Relaxed point defects in BiP5 (P-1)

Each is one defect in a periodic cell, named by the atoms that it adds and removes. Nearby atoms may have rearranged, and its site needn't be the most stable one. Unless it was free, the lattice is the bulk crystal's, which may come from another functional.

One interstitial P atom (Bi8P41, charge -3), loosely relaxed in r2SCAN+rVV10:
49
Lattice="8.8673 0.2176 -5.6587 1.8511 -8.9889 -5.2048 -3.2891 0.4191 -10.9326" pbc="T T T"
P 7.373 -8.054 -20.8
P 7.22 -6.191 -17.399
P 5.511 -4.857 -17.379
P 3.924 -6.385 -17.199
P 3.618 -1.852 -15.695
P 5.643 -8.347 -15.314
P 9.077 -8.093 -15.296
P 7.273 -6.844 -15.335
P 0.55 -6.055 -15.052
P 4.094 -6.827 -15.045
Bi 5.353 -3.768 -14.897
P 2.06 -4.499 -14.545
Bi 1.945 -8.274 -14.41
Bi 3.69 0.078 -12.822
Bi 0.069 -4.358 -12.484
P 8.903 -6.169 -11.961
P 5.62 -1.705 -12.014
P 1.701 -1.614 -12.036
P 7.232 -4.755 -11.855
P 3.782 -4.724 -11.755
P -1.583 -1.544 -11.788
P 0.107 -0.125 -11.827
P 2.059 -6.109 -11.741
P 5.487 -6.144 -11.722
P 7.337 -8.313 -9.943
P 9.084 -6.972 -9.923
P 1.898 -2.236 -9.937
P 5.308 -2.2 -9.891
P 0.192 -3.659 -9.802
P 3.639 -3.64 -9.798
P 5.727 -6.875 -9.679
P 1.727 -6.691 -9.661
P -1.477 -2.232 -9.707
Bi 7.266 -3.955 -9.239
Bi 3.713 -8.54 -8.987
Bi 5.363 -0.016 -7.388
Bi 2.015 -4.607 -6.908
P 7.307 -1.846 -6.851
P 5.681 -5.317 -6.743
P 3.284 -1.544 -6.634
P 1.659 -0.104 -6.465
P 0.096 -1.674 -6.378
P -1.67 -0.377 -6.403
P 3.876 -6.473 -6.322
P 5.155 -3.559 -5.255
P 3.545 -1.99 -4.509
P 2.009 -3.588 -4.362
P 0.256 -2.31 -4.295
P 0.029 -0.54 -1.014

One interstitial P atom (Bi8P41, charge +2, atomic moments summing to 0.6 μB), loosely relaxed in r2SCAN+rVV10:
49
Lattice="8.8673 0.2176 -5.6587 1.8511 -8.9889 -5.2048 -3.2891 0.4191 -10.9326" pbc="T T T"
P 7.439 -7.726 -20.825
P 6.944 -6.011 -17.696
P 5.39 -4.515 -17.403
P 3.724 -5.933 -17.146
P 7.345 -6.432 -15.569
P 3.717 -1.857 -15.462
P 5.676 -7.927 -15.398
P 2.034 -3.294 -15.415
P 8.994 -7.912 -15.334
P 0.199 -6.459 -15.161
P 4.123 -6.435 -15.024
Bi 5.563 -3.68 -14.708
Bi 2.156 -7.925 -13.835
Bi 3.835 0.356 -13.094
Bi -0.106 -4.475 -12.834
P 1.993 -1.616 -12.353
P 8.739 -6.144 -12.15
P 5.569 -1.514 -12.101
P 3.811 -4.776 -11.925
P 7.125 -4.692 -11.896
P 5.49 -6.193 -11.758
P 2.014 -6.063 -11.786
P 0.32 -0.294 -11.847
P -1.461 -1.635 -11.647
P 1.754 -2.898 -10.412
P 1.879 -0.734 -10.251
P 8.994 -6.777 -10.083
P 7.327 -8.229 -9.957
P 5.163 -2.094 -10.012
P 0.018 -4.044 -9.887
P 3.717 -3.771 -9.927
P 1.845 -6.764 -9.725
P 5.739 -6.758 -9.663
P -1.217 -2.252 -9.563
Bi 7.158 -3.845 -9.274
Bi 3.794 -8.458 -8.966
Bi 5.38 -0.007 -7.393
Bi 1.811 -4.633 -7.079
P 3.361 -1.709 -6.758
P 7.369 -1.735 -6.621
P 5.4 -4.868 -6.392
P -1.614 -0.329 -6.361
P 3.762 -6.333 -6.314
P 1.762 -0.277 -6.347
P 0.087 -1.734 -6.215
P 3.615 -2.33 -4.671
P 1.944 -3.785 -4.472
P 0.323 -2.353 -4.139
P 0.202 -0.543 -0.931

One interstitial P atom (Bi8P41, charge -2, atomic moments summing to 0.5 μB), loosely relaxed in r2SCAN+rVV10:
49
Lattice="8.8673 0.2176 -5.6587 1.8511 -8.9889 -5.2048 -3.2891 0.4191 -10.9326" pbc="T T T"
P 7.392 -8.065 -20.815
P 7.167 -6.123 -17.418
P 5.496 -4.736 -17.362
P 3.879 -6.229 -17.214
P 3.663 -1.794 -15.633
P 5.621 -8.287 -15.351
P 7.266 -6.806 -15.362
P 9.046 -8.098 -15.313
P 4.07 -6.754 -15.08
P 0.556 -6.078 -15.029
Bi 5.392 -3.728 -14.84
P 2.123 -4.577 -14.478
Bi 1.989 -8.29 -14.431
Bi 3.695 0.088 -12.822
Bi 0.104 -4.384 -12.399
P 5.629 -1.68 -12.055
P 1.707 -1.602 -12.074
P 8.844 -6.229 -11.956
P 7.207 -4.78 -11.857
P 0.104 -0.127 -11.851
P -1.574 -1.562 -11.79
P 5.466 -6.156 -11.667
P 2.082 -6.134 -11.705
P 3.784 -4.722 -11.713
P 1.917 -2.197 -9.969
P 7.32 -8.352 -9.936
P 9.069 -7.01 -9.913
P 5.321 -2.157 -9.93
P 0.22 -3.629 -9.766
P 3.651 -3.598 -9.787
P -1.451 -2.205 -9.691
P 5.739 -6.893 -9.633
P 1.751 -6.758 -9.636
Bi 7.266 -3.919 -9.276
Bi 3.733 -8.566 -8.972
Bi 5.356 -0.011 -7.396
Bi 1.906 -4.682 -6.957
P 5.561 -5.218 -6.778
P 7.289 -1.844 -6.824
P 3.291 -1.602 -6.733
P 1.69 -0.151 -6.467
P 0.097 -1.682 -6.378
P -1.652 -0.356 -6.433
P 3.829 -6.455 -6.292
P 5.253 -3.597 -5.101
P 3.557 -2.143 -4.632
P 1.981 -3.698 -4.415
P 0.293 -2.332 -4.3
P 0.032 -0.563 -1.032

Bi in place of one P atom (Bi9P39, charge -2), loosely relaxed in r2SCAN+rVV10:
48
Lattice="8.8673 0.2176 -5.6587 1.8511 -8.9889 -5.2048 -3.2891 0.4191 -10.9326" pbc="T T T"
P 7.374 -7.714 -20.806
P 7.228 -6.193 -17.329
P 5.668 -4.663 -17.251
P 3.856 -5.949 -17.172
P 5.445 -8.268 -15.376
P 2.065 -3.368 -15.388
P 3.717 -1.917 -15.446
P 7.251 -7.044 -15.28
P 0.151 -6.466 -15.183
P 4.024 -6.633 -15.11
Bi 5.604 -3.719 -14.706
Bi 2.022 -8.278 -14.436
Bi 3.632 0.08 -12.808
Bi 0.058 -4.43 -12.593
P 2.187 -5.986 -12.172
P 8.8 -6.017 -12.099
P 1.695 -1.672 -12.089
P 5.579 -1.681 -12.12
P 3.814 -4.578 -11.989
P 7.198 -4.558 -11.876
P 5.505 -6.003 -11.815
P 0.165 -0.137 -11.842
P -1.571 -1.493 -11.742
P 8.997 -6.698 -10.03
P 3.672 -3.712 -9.954
P 1.947 -2.347 -10.014
P 5.265 -1.949 -9.963
P 6.912 0.354 -9.955
P 7.297 -8.11 -9.913
P 0.209 -3.704 -9.947
P 5.68 -6.661 -9.735
Bi 1.572 -6.625 -9.684
P -1.33 -2.164 -9.677
Bi 7.206 -3.703 -9.297
Bi 3.846 -8.49 -9.029
Bi 5.359 0.005 -7.264
Bi 1.999 -4.596 -7.151
P 3.413 -1.736 -6.665
P 7.307 -1.747 -6.594
P 5.482 -4.916 -6.381
P 0.14 -1.734 -6.351
P -1.636 -0.395 -6.398
P 1.809 -0.262 -6.433
P 3.844 -6.392 -6.348
P 3.646 -2.388 -4.578
P 1.964 -3.801 -4.411
P 0.398 -2.306 -4.256
P 0.056 -0.464 -0.956

Bi in place of one P atom (Bi9P39, charge -4), relaxed in r2SCAN+rVV10:
48
Lattice="8.8673 0.2176 -5.6587 1.8511 -8.9889 -5.2048 -3.2891 0.4191 -10.9326" pbc="T T T"
P 7.431 -7.726 -20.817
P 7.063 -5.953 -17.53
P 3.866 -5.685 -17.441
P 5.617 -4.309 -17.331
P 7.33 -6.626 -15.439
P 2.051 -3.409 -15.427
P 3.714 -1.965 -15.373
P 5.789 -8.177 -15.275
P 9.051 -7.987 -15.272
P 0.206 -6.471 -15.258
Bi 3.779 -6.516 -14.907
Bi 5.532 -3.854 -14.558
Bi 3.812 0.089 -12.69
Bi 0.322 -4.65 -12.541
P 8.679 -6.07 -12.174
P 1.721 -1.512 -12.095
P -1.404 -1.29 -12.114
P 5.679 -1.733 -11.955
P 2.142 -6.55 -11.905
P 7.092 -4.602 -11.873
P 5.438 -6.086 -11.763
P 3.661 -4.778 -11.836
P 0.279 0.132 -11.783
P -1.374 -2.338 -10.16
P 8.956 -6.75 -10.121
P 0.29 -3.736 -9.977
P 1.952 -2.243 -10.037
P 7.307 -8.199 -9.898
P 3.686 -3.603 -9.89
P 5.298 -2.102 -9.826
P 5.678 -6.765 -9.694
P 1.819 -6.734 -9.742
Bi 7.263 -3.928 -9.209
Bi -0.414 0.17 -9.121
Bi 3.733 -8.517 -9.024
Bi 5.428 -0.109 -7.279
Bi 1.833 -4.599 -7.155
P 3.375 -1.788 -6.676
P 5.402 -4.769 -6.517
P 7.402 -1.809 -6.532
P 1.794 -0.284 -6.469
P 3.807 -6.333 -6.419
P 0.106 -1.726 -6.327
P -1.62 -0.35 -6.332
P 3.604 -2.45 -4.596
P 1.941 -3.908 -4.452
P 0.349 -2.431 -4.269
P 0.085 -0.428 -0.999

Bi in place of one P atom (Bi9P39, charge -1, atomic moments summing to 0.5 μB), loosely relaxed in r2SCAN+rVV10:
48
Lattice="8.8673 0.2176 -5.6587 1.8511 -8.9889 -5.2048 -3.2891 0.4191 -10.9326" pbc="T T T"
P 7.384 -7.77 -20.82
P 7.138 -6.087 -17.464
P 5.578 -4.565 -17.307
P 3.819 -5.917 -17.197
P 5.502 -8.187 -15.392
P 7.258 -6.868 -15.405
P 2.052 -3.374 -15.364
P 3.708 -1.923 -15.432
P 8.826 -8.391 -15.311
P 0.155 -6.511 -15.161
P 4.03 -6.598 -15.133
Bi 5.621 -3.713 -14.735
Bi 2.067 -8.292 -14.449
Bi 3.629 0.071 -12.809
Bi 0.106 -4.442 -12.561
P 2.173 -6.072 -12.065
P 8.816 -6.046 -12.078
P 5.571 -1.701 -12.11
P 1.686 -1.641 -12.097
P 3.81 -4.626 -11.986
P 7.193 -4.607 -11.859
P 5.499 -6.048 -11.82
P -1.554 -1.49 -11.774
P 0.164 -0.101 -11.849
P 7.315 -8.169 -9.959
P 9.009 -6.754 -10.026
P 3.671 -3.689 -9.966
P 1.94 -2.312 -10.022
P 5.25 -2.125 -9.982
P 0.212 -3.696 -9.922
P 5.709 -6.718 -9.743
P -1.328 -2.155 -9.703
Bi 1.72 -6.597 -9.514
Bi 7.228 -3.826 -9.255
Bi 3.901 -8.542 -8.994
Bi 5.375 -0.054 -7.327
Bi 1.947 -4.531 -6.978
P 3.401 -1.751 -6.648
P 7.308 -1.801 -6.595
P -1.657 -0.427 -6.469
P 5.431 -4.897 -6.372
P 1.801 -0.271 -6.405
P 3.801 -6.379 -6.315
P 0.127 -1.746 -6.324
P 3.665 -2.352 -4.556
P 1.944 -3.746 -4.362
P 0.328 -2.288 -4.221
P 0.04 -0.493 -0.983
